Relaxed structures from a DFT study of an adlayer of atomic Mo on Si-terminated Mo3Si(110)

They can include metastable forms and reference structures, such as a clean host or a free molecule. Learned potentials proposed many of the starting structures, and made any amorphous part.

A slab (Mo49Si24), relaxed in rev-vdW-DF2 with the first 32 atoms held:
73
Lattice="11.9807 0 0 -3.9936 11.2955 0 0 0 22.5" pbc="T T F"
Si 5.99 0 6
Si 9.984 1.412 6
Si 1.997 2.824 6
Si 5.99 4.236 6
Si -1.997 5.648 6
Si 1.997 7.06 6
Si 5.99 8.472 6
Si -1.997 9.884 6
Mo 0.499 0.706 6.865
Mo 3.494 0.706 6.865
Mo -0.499 3.53 6.865
Mo 8.486 3.53 6.865
Mo 4.493 6.354 6.865
Mo 7.488 6.354 6.865
Mo 0.499 9.178 6.865
Mo 3.494 9.178 6.865
Mo 7.987 0.706 7.729
Mo 5.99 2.118 7.729
Mo 3.994 3.53 7.729
Mo 1.997 4.942 7.729
Mo 0 6.354 7.729
Mo -1.997 7.766 7.729
Mo 7.987 9.178 7.729
Mo 5.99 10.589 7.729
Mo 1.498 2.118 8.594
Mo 10.483 2.118 8.594
Mo 6.489 4.942 8.594
Mo 9.485 4.942 8.594
Mo 2.496 7.766 8.594
Mo 5.491 7.766 8.594
Mo -1.498 10.589 8.594
Mo 1.498 10.589 8.594
Si 0.008 0.002 9.424
Si 3.972 1.401 9.442
Si 7.987 2.832 9.424
Si -0.01 4.222 9.438
Si 4.007 5.639 9.441
Si 7.984 7.035 9.442
Si -0.013 8.481 9.441
Si 3.992 9.881 9.442
Mo 9.427 0.624 10.349
Mo 6.537 0.796 10.322
Mo 5.423 3.436 10.314
Mo 1.478 6.326 10.251
Mo -2.562 9.082 10.314
Mo 6.559 9.252 10.322
Mo 2.516 3.607 10.377
Mo -1.431 6.398 10.377
Mo -0.015 2.071 11.116
Mo 9.945 3.5 11.116
Mo 1.981 0.681 11.167
Mo 7.969 4.919 11.167
Mo 5.987 6.352 11.157
Mo 4.009 7.779 11.155
Mo 2.004 9.197 11.155
Mo 0 10.586 11.157
Mo 0.439 4.857 12.038
Mo 4.403 2.066 12.109
Mo 7.52 2.184 12.11
Mo 3.525 5.027 12.084
Mo 8.467 7.664 12.109
Mo -0.429 7.823 12.084
Mo 4.435 10.508 12.11
Mo 7.54 10.641 12.11
Si 6.021 0.079 12.692
Si 5.917 4.166 12.689
Si 1.96 7.008 12.68
Si 6.055 8.527 12.692
Si -2.038 9.791 12.689
Si 9.932 1.339 12.758
Si 1.946 2.853 12.816
Si -1.952 5.609 12.816
Mo -0.644 3.325 13.483

A slab (Mo49Si24), relaxed in rev-vdW-DF2 with the first 32 atoms held:
73
Lattice="11.9807 0 0 -3.9936 11.2955 0 0 0 22.5" pbc="T T F"
Si 5.99 0 6
Si 9.984 1.412 6
Si 1.997 2.824 6
Si 5.99 4.236 6
Si -1.997 5.648 6
Si 1.997 7.06 6
Si 5.99 8.472 6
Si -1.997 9.884 6
Mo 0.499 0.706 6.865
Mo 3.494 0.706 6.865
Mo -0.499 3.53 6.865
Mo 8.486 3.53 6.865
Mo 4.493 6.354 6.865
Mo 7.488 6.354 6.865
Mo 0.499 9.178 6.865
Mo 3.494 9.178 6.865
Mo 7.987 0.706 7.729
Mo 5.99 2.118 7.729
Mo 3.994 3.53 7.729
Mo 1.997 4.942 7.729
Mo 0 6.354 7.729
Mo -1.997 7.766 7.729
Mo 7.987 9.178 7.729
Mo 5.99 10.589 7.729
Mo 1.498 2.118 8.594
Mo 10.483 2.118 8.594
Mo 6.489 4.942 8.594
Mo 9.485 4.942 8.594
Mo 2.496 7.766 8.594
Mo 5.491 7.766 8.594
Mo -1.498 10.589 8.594
Mo 1.498 10.589 8.594
Si 0.008 0.01 9.434
Si 3.986 1.402 9.433
Si -0.006 4.226 9.441
Si 3.979 5.667 9.433
Si 8.003 7.04 9.432
Si 0.006 8.481 9.441
Si 7.995 2.849 9.452
Si 3.986 9.858 9.451
Mo 9.427 0.63 10.309
Mo 6.547 0.782 10.309
Mo 5.435 3.46 10.345
Mo 2.565 3.612 10.323
Mo 1.445 6.264 10.331
Mo -1.445 6.443 10.332
Mo -2.565 9.095 10.324
Mo 6.545 9.248 10.345
Mo 5.991 6.354 11.037
Mo 1.997 0.706 11.159
Mo 0.013 2.131 11.161
Mo 9.984 3.535 11.167
Mo 7.989 4.944 11.217
Mo 3.992 7.764 11.215
Mo 1.996 9.172 11.167
Mo -0.012 10.577 11.16
Mo 4.417 1.998 12.083
Mo 7.535 2.138 12.099
Mo 0.463 4.876 12.12
Mo 3.6 5.051 12.136
Mo 8.383 7.659 12.134
Mo -0.463 7.832 12.12
Mo 4.446 10.568 12.098
Mo 7.563 10.71 12.083
Si 6.025 0.043 12.686
Si 9.95 1.368 12.686
Si 2.067 2.905 12.701
Si -1.942 5.713 12.713
Si 1.942 6.995 12.713
Si -2.067 9.803 12.7
Si 5.937 3.977 12.834
Si 6.046 8.728 12.833
Mo 5.973 6.352 13.385

A slab (Mo52Si24), relaxed in rev-vdW-DF2 with the first 32 atoms held:
76
Lattice="11.9807 0 0 -3.9936 11.2955 0 0 0 22.5" pbc="T T F"
Si 5.99 0 6
Si 9.984 1.412 6
Si 1.997 2.824 6
Si 5.99 4.236 6
Si -1.997 5.648 6
Si 1.997 7.06 6
Si 5.99 8.472 6
Si -1.997 9.884 6
Mo 0.499 0.706 6.865
Mo 3.494 0.706 6.865
Mo -0.499 3.53 6.865
Mo 8.486 3.53 6.865
Mo 4.493 6.354 6.865
Mo 7.488 6.354 6.865
Mo 0.499 9.178 6.865
Mo 3.494 9.178 6.865
Mo 7.987 0.706 7.729
Mo 5.99 2.118 7.729
Mo 3.994 3.53 7.729
Mo 1.997 4.942 7.729
Mo 0 6.354 7.729
Mo -1.997 7.766 7.729
Mo 7.987 9.178 7.729
Mo 5.99 10.589 7.729
Mo 1.498 2.118 8.594
Mo 10.483 2.118 8.594
Mo 6.489 4.942 8.594
Mo 9.485 4.942 8.594
Mo 2.496 7.766 8.594
Mo 5.491 7.766 8.594
Mo -1.498 10.589 8.594
Mo 1.498 10.589 8.594
Si 0 0.015 9.436
Si 3.981 1.414 9.444
Si 8 2.822 9.444
Si 0 4.221 9.436
Si 4.002 5.646 9.437
Si 8 7.057 9.434
Si -0.012 8.474 9.434
Si 3.985 9.885 9.437
Mo 6.489 0.747 10.309
Mo 5.492 3.489 10.309
Mo 1.465 6.298 10.269
Mo 6.522 9.233 10.269
Mo 9.432 0.638 10.39
Mo 2.549 3.598 10.39
Mo -1.425 6.416 10.374
Mo -2.569 9.115 10.375
Mo 1.992 0.698 11.11
Mo 0 2.118 11.128
Mo 9.989 3.537 11.11
Mo 7.999 4.975 11.124
Mo 6.004 6.374 11.147
Mo 3.994 7.766 11.14
Mo 1.983 9.158 11.147
Mo -0.012 10.556 11.124
Mo 4.441 2.041 12.08
Mo 7.539 2.195 12.079
Mo 0.496 4.877 12.099
Mo 3.589 5.024 12.086
Mo 8.434 7.687 12.113
Mo -0.447 7.845 12.113
Mo 4.398 10.507 12.086
Mo 7.492 10.655 12.099
Si 1.972 6.999 12.682
Si 6.016 8.533 12.682
Si 5.971 0.017 12.793
Si 6.01 4.219 12.793
Si -1.922 5.694 12.832
Si -2.071 9.837 12.832
Si 9.924 1.374 12.917
Si 2.057 2.861 12.917
Mo 3.333 0.526 13.549
Mo 8.647 3.709 13.549
Mo 0.615 0.914 13.606
Mo -0.617 3.321 13.607

A slab (Mo52Si24), relaxed in rev-vdW-DF2 with the first 32 atoms held:
76
Lattice="11.9807 0 0 -3.9936 11.2955 0 0 0 22.5" pbc="T T F"
Si 5.99 0 6
Si 9.984 1.412 6
Si 1.997 2.824 6
Si 5.99 4.236 6
Si -1.997 5.648 6
Si 1.997 7.06 6
Si 5.99 8.472 6
Si -1.997 9.884 6
Mo 0.499 0.706 6.865
Mo 3.494 0.706 6.865
Mo -0.499 3.53 6.865
Mo 8.486 3.53 6.865
Mo 4.493 6.354 6.865
Mo 7.488 6.354 6.865
Mo 0.499 9.178 6.865
Mo 3.494 9.178 6.865
Mo 7.987 0.706 7.729
Mo 5.99 2.118 7.729
Mo 3.994 3.53 7.729
Mo 1.997 4.942 7.729
Mo 0 6.354 7.729
Mo -1.997 7.766 7.729
Mo 7.987 9.178 7.729
Mo 5.99 10.589 7.729
Mo 1.498 2.118 8.594
Mo 10.483 2.118 8.594
Mo 6.489 4.942 8.594
Mo 9.485 4.942 8.594
Mo 2.496 7.766 8.594
Mo 5.491 7.766 8.594
Mo -1.498 10.589 8.594
Mo 1.498 10.589 8.594
Si 3.988 1.43 9.428
Si 7.993 2.827 9.446
Si 0.014 4.235 9.429
Si 4.004 5.65 9.444
Si 7.995 7.072 9.439
Si -0.012 8.485 9.444
Si 4.005 9.887 9.425
Si 0.015 0.016 9.452
Mo 6.523 0.744 10.298
Mo -1.467 6.366 10.304
Mo 1.466 6.354 10.318
Mo 6.528 9.245 10.263
Mo 9.448 0.642 10.398
Mo 5.462 3.449 10.371
Mo 2.544 3.627 10.368
Mo -2.536 9.136 10.425
Mo 2.033 0.741 11.132
Mo 0.011 2.135 11.11
Mo 9.99 3.527 11.104
Mo 7.986 4.956 11.137
Mo 5.999 6.36 11.146
Mo 2.027 9.202 11.106
Mo 0.016 10.636 11.111
Mo 4.006 7.79 11.152
Mo 4.437 2.07 12.111
Mo 7.548 2.177 12.107
Mo 0.46 4.919 12.072
Mo 3.554 5.069 12.102
Mo 8.43 7.661 12.073
Mo -0.457 7.865 12.065
Mo 4.455 10.508 12.1
Mo 7.572 10.661 12.102
Si 6.055 8.531 12.685
Si 6.032 0.07 12.759
Si 2.031 2.926 12.84
Si 5.975 4.208 12.791
Si -1.938 5.692 12.822
Si 1.96 7.109 12.796
Si 9.966 1.347 12.913
Si -1.928 9.935 12.931
Mo 0.636 9.395 13.495
Mo 0.643 0.947 13.568
Mo -0.621 3.34 13.59
Mo 8.681 3.678 13.559

A slab (Mo56Si24), relaxed in rev-vdW-DF2 with the first 32 atoms held:
80
Lattice="11.9807 0 0 -3.9936 11.2955 0 0 0 22.5" pbc="T T F"
Si 5.99 0 6
Si 9.984 1.412 6
Si 1.997 2.824 6
Si 5.99 4.236 6
Si -1.997 5.648 6
Si 1.997 7.06 6
Si 5.99 8.472 6
Si -1.997 9.884 6
Mo 0.499 0.706 6.865
Mo 3.494 0.706 6.865
Mo -0.499 3.53 6.865
Mo 8.486 3.53 6.865
Mo 4.493 6.354 6.865
Mo 7.488 6.354 6.865
Mo 0.499 9.178 6.865
Mo 3.494 9.178 6.865
Mo 7.987 0.706 7.729
Mo 5.99 2.118 7.729
Mo 3.994 3.53 7.729
Mo 1.997 4.942 7.729
Mo 0 6.354 7.729
Mo -1.997 7.766 7.729
Mo 7.987 9.178 7.729
Mo 5.99 10.589 7.729
Mo 1.498 2.118 8.594
Mo 10.483 2.118 8.594
Mo 6.489 4.942 8.594
Mo 9.485 4.942 8.594
Mo 2.496 7.766 8.594
Mo 5.491 7.766 8.594
Mo -1.498 10.589 8.594
Mo 1.498 10.589 8.594
Si 0 -0.001 9.447
Si 3.994 1.413 9.447
Si 7.987 2.823 9.447
Si 0 4.236 9.447
Si 3.993 5.647 9.447
Si 7.987 7.06 9.447
Si 0 8.471 9.447
Si 3.994 9.884 9.447
Mo 6.511 0.736 10.333
Mo 9.464 0.676 10.333
Mo 5.47 3.5 10.333
Mo 2.517 3.559 10.333
Mo 1.477 6.324 10.333
Mo -1.477 6.383 10.333
Mo -2.517 9.148 10.333
Mo 6.51 9.207 10.333
Mo 1.997 0.706 11.125
Mo 0 2.118 11.125
Mo 9.984 3.53 11.125
Mo 7.987 4.942 11.125
Mo 5.99 6.354 11.125
Mo 3.994 7.766 11.125
Mo 1.997 9.178 11.125
Mo 0 10.59 11.125
Mo 4.459 2.071 12.109
Mo 7.521 2.166 12.11
Mo 0.465 4.894 12.109
Mo 3.528 4.99 12.11
Mo 8.452 7.718 12.11
Mo -0.466 7.814 12.11
Mo 4.459 10.542 12.109
Mo 7.522 10.637 12.11
Si 6.029 0.055 12.915
Si 9.945 1.357 12.915
Si 2.036 2.879 12.915
Si 5.952 4.181 12.915
Si -1.958 5.703 12.915
Si 1.958 7.004 12.915
Si 6.029 8.527 12.915
Si -2.036 9.828 12.915
Mo 3.356 0.511 13.603
Mo 0.637 0.901 13.603
Mo -0.638 3.335 13.604
Mo 8.626 3.725 13.604
Mo 7.35 6.16 13.603
Mo 4.63 6.55 13.603
Mo 3.356 8.982 13.604
Mo 0.637 9.373 13.604

A slab (Mo56Si24), relaxed in rev-vdW-DF2 with the first 32 atoms held:
80
Lattice="11.9807 0 0 -3.9936 11.2955 0 0 0 22.5" pbc="T T F"
Si 5.99 0 6
Si 9.984 1.412 6
Si 1.997 2.824 6
Si 5.99 4.236 6
Si -1.997 5.648 6
Si 1.997 7.06 6
Si 5.99 8.472 6
Si -1.997 9.884 6
Mo 0.499 0.706 6.865
Mo 3.494 0.706 6.865
Mo -0.499 3.53 6.865
Mo 8.486 3.53 6.865
Mo 4.493 6.354 6.865
Mo 7.488 6.354 6.865
Mo 0.499 9.178 6.865
Mo 3.494 9.178 6.865
Mo 7.987 0.706 7.729
Mo 5.99 2.118 7.729
Mo 3.994 3.53 7.729
Mo 1.997 4.942 7.729
Mo 0 6.354 7.729
Mo -1.997 7.766 7.729
Mo 7.987 9.178 7.729
Mo 5.99 10.589 7.729
Mo 1.498 2.118 8.594
Mo 10.483 2.118 8.594
Mo 6.489 4.942 8.594
Mo 9.485 4.942 8.594
Mo 2.496 7.766 8.594
Mo 5.491 7.766 8.594
Mo -1.498 10.589 8.594
Mo 1.498 10.589 8.594
Si 11.972 0.005 9.437
Si 3.995 1.401 9.446
Si -0.009 4.235 9.427
Si 3.994 5.64 9.433
Si -0.006 8.466 9.432
Si 3.989 9.884 9.448
Si 7.984 2.814 9.458
Si 7.986 7.057 9.456
Mo 6.507 0.717 10.349
Mo 9.477 0.682 10.342
Mo 2.518 3.538 10.339
Mo 5.469 3.508 10.32
Mo 1.482 6.305 10.306
Mo -2.547 9.153 10.32
Mo 6.489 9.195 10.336
Mo -1.465 6.421 10.378
Mo 1.985 0.69 11.113
Mo 9.985 3.542 11.143
Mo 7.991 4.945 11.127
Mo 5.986 6.336 11.142
Mo 3.98 7.736 11.138
Mo 1.967 9.163 11.123
Mo -0.016 10.552 11.122
Mo 0.014 2.139 11.155
Mo 4.483 2.011 12.079
Mo 7.533 2.165 12.098
Mo 0.488 4.911 12.1
Mo 3.493 4.947 12.144
Mo 8.431 7.72 12.12
Mo -0.484 7.859 12.094
Mo 4.423 10.516 12.081
Mo 7.493 10.651 12.079
Si 1.926 7.111 12.835
Si -2.088 9.844 12.845
Si 9.942 1.366 12.935
Si 5.954 4.176 12.911
Si -1.958 5.71 12.918
Si 6.016 8.533 12.92
Si 1.993 11.243 12.923
Si 2.124 2.745 12.985
Mo 3.393 0.461 13.539
Mo 0.571 0.904 13.618
Mo 8.66 3.691 13.59
Mo 7.32 6.171 13.611
Mo 3.464 8.929 13.612
Mo -0.52 3.307 13.674
Mo 4.602 6.54 13.67
Mo 1.942 4.972 14.15

A slab (Mo60Si24), relaxed in rev-vdW-DF2 with the first 32 atoms held:
84
Lattice="11.9807 0 0 -3.9936 11.2955 0 0 0 22.5" pbc="T T F"
Si 5.99 0 6
Si 9.984 1.412 6
Si 1.997 2.824 6
Si 5.99 4.236 6
Si -1.997 5.648 6
Si 1.997 7.06 6
Si 5.99 8.472 6
Si -1.997 9.884 6
Mo 0.499 0.706 6.865
Mo 3.494 0.706 6.865
Mo -0.499 3.53 6.865
Mo 8.486 3.53 6.865
Mo 4.493 6.354 6.865
Mo 7.488 6.354 6.865
Mo 0.499 9.178 6.865
Mo 3.494 9.178 6.865
Mo 7.987 0.706 7.729
Mo 5.99 2.118 7.729
Mo 3.994 3.53 7.729
Mo 1.997 4.942 7.729
Mo 0 6.354 7.729
Mo -1.997 7.766 7.729
Mo 7.987 9.178 7.729
Mo 5.99 10.589 7.729
Mo 1.498 2.118 8.594
Mo 10.483 2.118 8.594
Mo 6.489 4.942 8.594
Mo 9.485 4.942 8.594
Mo 2.496 7.766 8.594
Mo 5.491 7.766 8.594
Mo -1.498 10.589 8.594
Mo 1.498 10.589 8.594
Si 3.987 1.403 9.428
Si 8.002 2.834 9.415
Si -0.007 4.242 9.443
Si 3.998 5.666 9.415
Si -0.006 8.473 9.45
Si 4.001 9.879 9.442
Si -3.991 11.291 9.45
Si 7.991 7.065 9.46
Mo 6.508 0.729 10.322
Mo 9.475 0.671 10.333
Mo 5.471 3.502 10.319
Mo 2.51 3.555 10.322
Mo 1.468 6.333 10.333
Mo -1.487 6.374 10.349
Mo -2.51 9.158 10.35
Mo 6.505 9.194 10.349
Mo 1.999 0.706 11.139
Mo 0.007 2.126 11.129
Mo 9.989 3.535 11.144
Mo 7.99 4.946 11.146
Mo 5.993 6.357 11.145
Mo 3.997 7.772 11.144
Mo 2.002 9.187 11.129
Mo -0.001 10.592 11.139
Mo 7.537 2.175 12.006
Mo 3.532 5.007 12.006
Mo 4.468 2.084 12.064
Mo 0.47 4.903 12.108
Mo 8.448 7.713 12.125
Mo -0.482 7.825 12.104
Mo 4.465 10.549 12.107
Mo 7.538 10.626 12.104
Si 5.994 0.014 12.925
Si 10.002 1.383 12.907
Si 2.007 2.833 12.926
Si 5.982 4.225 12.926
Si 1.963 7.069 12.906
Si -1.991 5.657 12.956
Si 5.996 8.48 12.955
Si -2.001 9.878 12.959
Mo 0.634 0.885 13.622
Mo 7.35 6.157 13.635
Mo 0.623 9.365 13.623
Mo 3.434 0.623 13.717
Mo -0.581 3.37 13.669
Mo 8.59 3.605 13.701
Mo 4.524 6.478 13.701
Mo 3.368 9.05 13.671
Mo 8.004 0.767 14.387
Mo 6.115 2.109 14.416
Mo 3.944 3.643 14.416
Mo 2.053 4.981 14.389

A slab (Mo60Si24), relaxed in rev-vdW-DF2 with the first 32 atoms held:
84
Lattice="11.9807 0 0 -3.9936 11.2955 0 0 0 22.5" pbc="T T F"
Si 5.99 0 6
Si 9.984 1.412 6
Si 1.997 2.824 6
Si 5.99 4.236 6
Si -1.997 5.648 6
Si 1.997 7.06 6
Si 5.99 8.472 6
Si -1.997 9.884 6
Mo 0.499 0.706 6.865
Mo 3.494 0.706 6.865
Mo -0.499 3.53 6.865
Mo 8.486 3.53 6.865
Mo 4.493 6.354 6.865
Mo 7.488 6.354 6.865
Mo 0.499 9.178 6.865
Mo 3.494 9.178 6.865
Mo 7.987 0.706 7.729
Mo 5.99 2.118 7.729
Mo 3.994 3.53 7.729
Mo 1.997 4.942 7.729
Mo 0 6.354 7.729
Mo -1.997 7.766 7.729
Mo 7.987 9.178 7.729
Mo 5.99 10.589 7.729
Mo 1.498 2.118 8.594
Mo 10.483 2.118 8.594
Mo 6.489 4.942 8.594
Mo 9.485 4.942 8.594
Mo 2.496 7.766 8.594
Mo 5.491 7.766 8.594
Mo -1.498 10.589 8.594
Mo 1.498 10.589 8.594
Si -0.001 0.014 9.447
Si 0.004 4.231 9.442
Si 7.973 7.044 9.418
Si 0.008 8.479 9.414
Si 3.996 1.418 9.452
Si 7.983 2.82 9.451
Si 3.999 5.639 9.452
Si 3.987 9.887 9.454
Mo 6.505 0.721 10.35
Mo 9.464 0.69 10.332
Mo 2.509 3.547 10.339
Mo 1.487 6.314 10.332
Mo -1.483 6.379 10.324
Mo -2.535 9.15 10.296
Mo 6.507 9.215 10.329
Mo 5.478 3.503 10.36
Mo 0.001 2.127 11.145
Mo 9.99 3.532 11.14
Mo 7.984 4.932 11.14
Mo 5.997 6.351 11.141
Mo 3.997 7.762 11.122
Mo 1.991 9.162 11.146
Mo 0.014 10.603 11.129
Mo 2.001 0.711 11.159
Mo 8.444 7.703 12.034
Mo -0.441 7.804 12.019
Mo 4.476 2.071 12.107
Mo 7.525 2.161 12.106
Mo 0.477 4.903 12.116
Mo 3.551 4.982 12.097
Mo 4.443 10.551 12.099
Mo 7.502 10.652 12.122
Si -1.981 9.82 12.775
Si 9.966 1.371 12.934
Si 2.045 2.861 12.945
Si 5.976 4.211 12.949
Si 9.965 5.664 12.928
Si 2.031 7.006 12.917
Si 5.979 8.505 12.896
Si 6.003 0.015 12.956
Mo 8.611 3.695 13.625
Mo 4.642 6.53 13.631
Mo 3.325 9.007 13.627
Mo 3.375 0.469 13.691
Mo 0.584 0.915 13.724
Mo -0.623 3.409 13.676
Mo 7.407 6.247 13.694
Mo 0.605 9.265 13.75
Mo 0.007 6.433 14.357
Mo -1.952 7.762 14.439
Mo 8 9.355 14.386
Mo -2.007 10.434 15.242

A slab (Mo60Si24), relaxed in rev-vdW-DF2 with the first 32 atoms held:
84
Lattice="11.9807 0 0 -3.9936 11.2955 0 0 0 22.5" pbc="T T F"
Si 5.99 0 6
Si 9.984 1.412 6
Si 1.997 2.824 6
Si 5.99 4.236 6
Si -1.997 5.648 6
Si 1.997 7.06 6
Si 5.99 8.472 6
Si -1.997 9.884 6
Mo 0.499 0.706 6.865
Mo 3.494 0.706 6.865
Mo -0.499 3.53 6.865
Mo 8.486 3.53 6.865
Mo 4.493 6.354 6.865
Mo 7.488 6.354 6.865
Mo 0.499 9.178 6.865
Mo 3.494 9.178 6.865
Mo 7.987 0.706 7.729
Mo 5.99 2.118 7.729
Mo 3.994 3.53 7.729
Mo 1.997 4.942 7.729
Mo 0 6.354 7.729
Mo -1.997 7.766 7.729
Mo 7.987 9.178 7.729
Mo 5.99 10.589 7.729
Mo 1.498 2.118 8.594
Mo 10.483 2.118 8.594
Mo 6.489 4.942 8.594
Mo 9.485 4.942 8.594
Mo 2.496 7.766 8.594
Mo 5.491 7.766 8.594
Mo -1.498 10.589 8.594
Mo 1.498 10.589 8.594
Si 0.005 0.008 9.409
Si 3.996 1.411 9.444
Si -0.001 4.237 9.441
Si 4 5.655 9.409
Si 7.989 7.06 9.441
Si 3.992 9.885 9.444
Si 7.992 2.831 9.455
Si 0.005 8.479 9.455
Mo 6.507 0.731 10.337
Mo 9.465 0.682 10.339
Mo 2.506 3.538 10.331
Mo 5.475 3.504 10.339
Mo 1.479 6.329 10.341
Mo -1.48 6.378 10.337
Mo -2.513 9.152 10.341
Mo 6.494 9.19 10.332
Mo 2.001 0.701 11.15
Mo -0.004 2.119 11.15
Mo 9.991 3.549 11.133
Mo 8.002 4.955 11.133
Mo 5.993 6.351 11.149
Mo 3.988 7.768 11.15
Mo 2.004 9.197 11.134
Mo 0.016 10.603 11.134
Mo 3.517 4.983 11.998
Mo 7.52 10.624 11.998
Mo 4.463 2.09 12.117
Mo 7.533 2.181 12.092
Mo 0.479 4.902 12.106
Mo 8.455 7.733 12.105
Mo -0.455 7.828 12.094
Mo 4.476 10.552 12.117
Si 9.952 1.411 12.936
Si 6 4.205 12.937
Si 1.972 7.056 12.941
Si -1.991 9.859 12.941
Si 6.04 0.07 12.955
Si 1.97 2.778 12.972
Si -1.947 5.719 12.953
Si 5.956 8.431 12.974
Mo 8.628 3.728 13.583
Mo 0.638 9.375 13.591
Mo 3.336 0.603 13.657
Mo 0.533 0.795 13.704
Mo -0.526 3.333 13.668
Mo 7.313 6.261 13.668
Mo 4.565 6.415 13.704
Mo 3.449 8.994 13.656
Mo 3.938 3.656 14.414
Mo 2.08 4.934 14.407
Mo 7.952 9.253 14.407
Mo 6.129 10.58 14.413

A slab (Mo60Si24), relaxed in rev-vdW-DF2 with the first 32 atoms held:
84
Lattice="11.9807 0 0 -3.9936 11.2955 0 0 0 22.5" pbc="T T F"
Si 5.99 0 6
Si 9.984 1.412 6
Si 1.997 2.824 6
Si 5.99 4.236 6
Si -1.997 5.648 6
Si 1.997 7.06 6
Si 5.99 8.472 6
Si -1.997 9.884 6
Mo 0.499 0.706 6.865
Mo 3.494 0.706 6.865
Mo -0.499 3.53 6.865
Mo 8.486 3.53 6.865
Mo 4.493 6.354 6.865
Mo 7.488 6.354 6.865
Mo 0.499 9.178 6.865
Mo 3.494 9.178 6.865
Mo 7.987 0.706 7.729
Mo 5.99 2.118 7.729
Mo 3.994 3.53 7.729
Mo 1.997 4.942 7.729
Mo 0 6.354 7.729
Mo -1.997 7.766 7.729
Mo 7.987 9.178 7.729
Mo 5.99 10.589 7.729
Mo 1.498 2.118 8.594
Mo 10.483 2.118 8.594
Mo 6.489 4.942 8.594
Mo 9.485 4.942 8.594
Mo 2.496 7.766 8.594
Mo 5.491 7.766 8.594
Mo -1.498 10.589 8.594
Mo 1.498 10.589 8.594
Si 0.019 0.019 9.41
Si 3.996 1.418 9.442
Si 7.988 2.832 9.45
Si 3.989 5.643 9.436
Si 7.988 7.053 9.444
Si 3.99 9.879 9.448
Si -0.002 4.235 9.453
Si 0.006 8.477 9.456
Mo 6.503 0.735 10.325
Mo 9.464 0.676 10.332
Mo 5.482 3.508 10.34
Mo 2.498 3.552 10.342
Mo 1.481 6.335 10.329
Mo -1.484 6.383 10.338
Mo -2.506 9.157 10.335
Mo 6.524 9.204 10.295
Mo 9.987 3.54 11.123
Mo 8.006 4.953 11.14
Mo 3.978 7.749 11.144
Mo 2.002 9.186 11.133
Mo 0.023 10.609 11.148
Mo 2.014 0.725 11.18
Mo -0.013 2.111 11.151
Mo 5.978 6.325 11.156
Mo 7.535 10.648 12
Mo 4.479 2.105 12.143
Mo 7.548 2.166 12.089
Mo 0.428 4.906 12.1
Mo 3.511 4.925 12.104
Mo 8.468 7.724 12.113
Mo -0.444 7.823 12.098
Mo 4.466 10.54 12.097
Si 5.996 8.479 12.784
Si 6.049 0.028 12.917
Si 9.958 1.384 12.927
Si -1.97 5.729 12.943
Si 1.997 7.022 12.908
Si -1.958 9.836 12.914
Si 1.891 2.859 12.97
Si 6.07 4.181 12.97
Mo -0.638 3.341 13.624
Mo 8.612 3.757 13.616
Mo 0.617 9.375 13.626
Mo 3.294 0.618 13.699
Mo 0.638 0.725 13.729
Mo 7.341 6.264 13.729
Mo 3.391 9.004 13.726
Mo 4.675 6.452 13.775
Mo 3.947 3.571 14.189
Mo 7.953 9.252 14.378
Mo 6.001 10.496 14.427
Mo 5.386 8.099 15.263

A slab (Mo62Si24), relaxed in rev-vdW-DF2 with the first 32 atoms held:
86
Lattice="11.9807 0 0 -3.9936 11.2955 0 0 0 22.5" pbc="T T F"
Si 5.99 0 6
Si 9.984 1.412 6
Si 1.997 2.824 6
Si 5.99 4.236 6
Si -1.997 5.648 6
Si 1.997 7.06 6
Si 5.99 8.472 6
Si -1.997 9.884 6
Mo 0.499 0.706 6.865
Mo 3.494 0.706 6.865
Mo -0.499 3.53 6.865
Mo 8.486 3.53 6.865
Mo 4.493 6.354 6.865
Mo 7.488 6.354 6.865
Mo 0.499 9.178 6.865
Mo 3.494 9.178 6.865
Mo 7.987 0.706 7.729
Mo 5.99 2.118 7.729
Mo 3.994 3.53 7.729
Mo 1.997 4.942 7.729
Mo 0 6.354 7.729
Mo -1.997 7.766 7.729
Mo 7.987 9.178 7.729
Mo 5.99 10.589 7.729
Mo 1.498 2.118 8.594
Mo 10.483 2.118 8.594
Mo 6.489 4.942 8.594
Mo 9.485 4.942 8.594
Mo 2.496 7.766 8.594
Mo 5.491 7.766 8.594
Mo -1.498 10.589 8.594
Mo 1.498 10.589 8.594
Si 3.98 1.395 9.421
Si 8.005 2.843 9.427
Si -0.007 4.24 9.444
Si 4.001 5.66 9.418
Si 7.994 7.067 9.45
Si -0.005 8.468 9.448
Si 3.997 9.875 9.444
Si -3.99 11.292 9.451
Mo 6.523 0.742 10.297
Mo 9.479 0.674 10.332
Mo 5.466 3.488 10.293
Mo 2.513 3.555 10.324
Mo 1.476 6.329 10.331
Mo 6.502 9.201 10.341
Mo -1.479 6.37 10.363
Mo -2.517 9.159 10.371
Mo 1.993 0.705 11.149
Mo 0.006 2.132 11.136
Mo 6.004 6.367 11.141
Mo 3.992 7.761 11.142
Mo 1.994 9.183 11.143
Mo -0.018 10.582 11.136
Mo 9.989 3.54 11.151
Mo 7.999 4.961 11.152
Mo 4.436 2.069 12.049
Mo 7.549 2.183 12.036
Mo 3.526 5.02 12.023
Mo 0.476 4.908 12.108
Mo 8.451 7.73 12.102
Mo -0.487 7.817 12.092
Mo 4.475 10.536 12.102
Mo 7.538 10.629 12.105
Si 6.012 0.032 12.781
Si 5.953 4.21 12.785
Si 9.992 1.404 12.892
Si 2.012 2.823 12.929
Si 1.966 7.097 12.906
Si 5.975 8.478 12.938
Si -1.992 5.662 12.963
Si -2.01 9.869 12.97
Mo 0.619 0.886 13.637
Mo -0.556 3.378 13.693
Mo 7.328 6.154 13.728
Mo 0.597 9.415 13.697
Mo 3.432 0.596 13.771
Mo 8.592 3.623 13.768
Mo 4.522 6.475 13.796
Mo 3.426 8.994 13.775
Mo 7.989 0.564 14.443
Mo 6.046 2.106 14.405
Mo 3.954 3.626 14.424
Mo 2.046 4.993 14.393
Mo 6.46 4.574 15.241
Mo 2.026 10.662 15.261
